Relaxed crystal structures

TiMnFeAl (F-43m), relaxed in r2SCAN:
{"group": "F-43m", "cell": {"a": 5.88}, "sites": [["Ti", "4b", 0.5, 0.5, 0.5], ["Mn", "4c", 0.25, 0.25, 0.25], ["Fe", "4d", 0.75, 0.75, 0.75], ["Al", "4a", 0, 0, 0]]}

TiVMn4Al2 (P4/mmm), relaxed in r2SCAN:
{"group": "P4/mmm", "cell": {"a": 4.285, "c": 6.09}, "sites": [["Ti", "1a", 0, 0, 0], ["V", "1d", 0.5, 0.5, 0.5], ["Al", "1b", 0, 0, 0.5], ["Al", "1c", 0.5, 0.5, 0], ["Mn", "4i", 0, 0.5, 0.2546]]}

ZrTiMn4 (P63mc), relaxed in r2SCAN:
{"group": "P6_3mc", "cell": {"a": 5.127, "c": 8.169}, "sites": [["Ti", "2b", "1/3", "2/3", 0.067], ["Zr", "2b", "1/3", "2/3", 0.4286], ["Mn", "2a", 0, 0, -0.0011], ["Mn", "6c", 0.8287, 0.1713, 0.2474]]}

HfTiMn4 (Cmc21), relaxed in r2SCAN:
{"group": "Cmc2_1", "cell": {"a": 5.162, "b": 8.474, "c": 8.316}, "sites": [["Hf", "4a", 0, 0.1624, 0], ["Ti", "4a", 0, 0.1672, 0.3782], ["Mn", "4a", 0, 0.3478, 0.6888], ["Mn", "4a", 0, 0.4989, 0.9379], ["Mn", "8b", 0.2477, 0.105, 0.688]]}

HfZrTi2Mn8 (Cm), relaxed in r2SCAN:
{"group": "Cm", "cell": {"a": 8.521, "b": 5.185, "c": 8.359, "beta": 90.09}, "sites": [["Hf", "2a", 0, 0, 0], ["Zr", "2a", 0.3245, 0, 0.5003], ["Ti", "2a", 0.3298, 0, 0.12], ["Ti", "2a", 0.9948, 0, 0.623], ["Mn", "2a", 0.5108, 0, 0.8119], ["Mn", "2a", 0.6613, 0, 0.5624], ["Mn", "2a", 0.6639, 0, 0.0624], ["Mn", "2a", 0.8143, 0, 0.3104], ["Mn", "4b", 0.0571, 0.2477, 0.3107], ["Mn", "4b", 0.2675, 0.2479, 0.8133]]}

HfZrTi2Mn8 (P3m1), relaxed in r2SCAN:
{"group": "P3m1", "cell": {"a": 5.103, "c": 8.134}, "sites": [["Ti", "1b", "1/3", "2/3", 0.067], ["Zr", "1b", "1/3", "2/3", 0.43], ["Ti", "1c", "2/3", "1/3", 0.5697], ["Hf", "1c", "2/3", "1/3", 0.9308], ["Mn", "1a", 0, 0, -0.0001], ["Mn", "1a", 0, 0, 0.5003], ["Mn", "3d", 0.8285, 0.1715, 0.2476], ["Mn", "3d", 0.1714, 0.8286, 0.7505]]}

ZrTiMn4 (P63mc), relaxed in PBEsol:
{"group": "P6_3mc", "cell": {"a": 4.766, "c": 7.914}, "sites": [["Ti", "2b", "1/3", "2/3", 0.063], ["Zr", "2b", "1/3", "2/3", 0.437], ["Mn", "2a", 0, 0, 0], ["Mn", "6c", 0.8289, 0.1711, 0.2489]]}
